Relaxed crystal structures

Tc3P (I-42m), relaxed in r2SCAN:
{"group": "I-42m", "cell": {"a": 9.477, "c": 4.828}, "sites": [["Tc", "8f", 0.3485, 0, 0], ["Tc", "8i", 0.0984, 0.0984, 0.1931], ["Tc", "8i", 0.2045, 0.2045, 0.7051], ["P", "8g", 0.291, 0, 0.5]]}

Mo3P (I-42m), relaxed in r2SCAN:
{"group": "I-42m", "cell": {"a": 9.799, "c": 4.817}, "sites": [["Mo", "8f", 0.355, 0, 0], ["Mo", "8i", 0.0923, 0.0923, 0.2334], ["Mo", "8i", 0.2011, 0.2011, 0.7333], ["P", "8g", 0.2916, 0, 0.5]]}

Zr3P (I-4), relaxed in r2SCAN:
{"group": "I-4", "cell": {"a": 10.907, "c": 5.337}, "sites": [["Zr", "8g", 0.083, 0.1084, 0.2403], ["Zr", "8g", 0.3641, 0.029, 0.9782], ["Zr", "8g", 0.1794, 0.2168, 0.7457], ["P", "8g", 0.2938, 0.0424, 0.4712]]}

Rh3P (Pnma), relaxed in r2SCAN:
{"group": "Pnma", "cell": {"a": 5.591, "b": 7.343, "c": 5.25}, "sites": [["Rh", "8d", 0.1787, 0.057, 0.3113], ["Rh", "4c", 0.0078, 0.25, 0.8986], ["P", "4c", 0.8982, 0.25, 0.4787]]}

Rh3P (Cmcm), relaxed in r2SCAN:
{"group": "Cmcm", "cell": {"a": 3.831, "b": 14.882, "c": 3.921}, "sites": [["Rh", "4c", 0, 0.7492, 0.25], ["Rh", "4c", 0, 0.9307, 0.25], ["Rh", "4c", 0, 0.5648, 0.25], ["P", "4c", 0, 0.1568, 0.25]]}

Ti3P (Pnma), relaxed in r2SCAN:
{"group": "Pnma", "cell": {"a": 6.301, "b": 7.685, "c": 5.119}, "sites": [["Ti", "8d", 0.1907, 0.0424, 0.3688], ["Ti", "4c", 0.0248, 0.25, 0.8812], ["P", "4c", 0.8898, 0.25, 0.4125]]}

Zr3P (Cmcm), relaxed in r2SCAN:
{"group": "Cmcm", "cell": {"a": 3.661, "b": 10.442, "c": 8.376}, "sites": [["Zr", "4c", 0, 0.4374, 0.25], ["Zr", "8f", 0, 0.1386, 0.0437], ["P", "4c", 0, 0.7311, 0.25]]}

Tc3P (Pnma), relaxed in r2SCAN:
{"group": "Pnma", "cell": {"a": 5.645, "b": 7.54, "c": 5.137}, "sites": [["Tc", "8d", 0.1938, 0.0561, 0.3478], ["Tc", "4c", 0.0066, 0.25, 0.8641], ["P", "4c", 0.8793, 0.25, 0.4414]]}

Ti3P (Pm-3n), relaxed in r2SCAN:
{"group": "Pm-3n", "cell": {"a": 4.904}, "sites": [["Ti", "6c", 0.25, 0, 0.5], ["P", "2a", 0, 0, 0]]}

Zr3P (Pnma), relaxed in PBEsol:
{"group": "Pnma", "cell": {"a": 6.798, "b": 8.302, "c": 5.447}, "sites": [["Zr", "8d", 0.1881, 0.0439, 0.3646], ["Zr", "4c", 0.0227, 0.25, 0.8849], ["P", "4c", 0.8901, 0.25, 0.412]]}

Ru3P (I-4), relaxed in r2SCAN:
{"group": "I-4", "cell": {"a": 9.432, "c": 4.723}, "sites": [["Ru", "8g", 0.0947, 0.0995, 0.2239], ["Ru", "8g", 0.356, 0.0284, 0.9598], ["Ru", "8g", 0.1718, 0.2206, 0.7423], ["P", "8g", 0.2915, 0.0384, 0.4891]]}
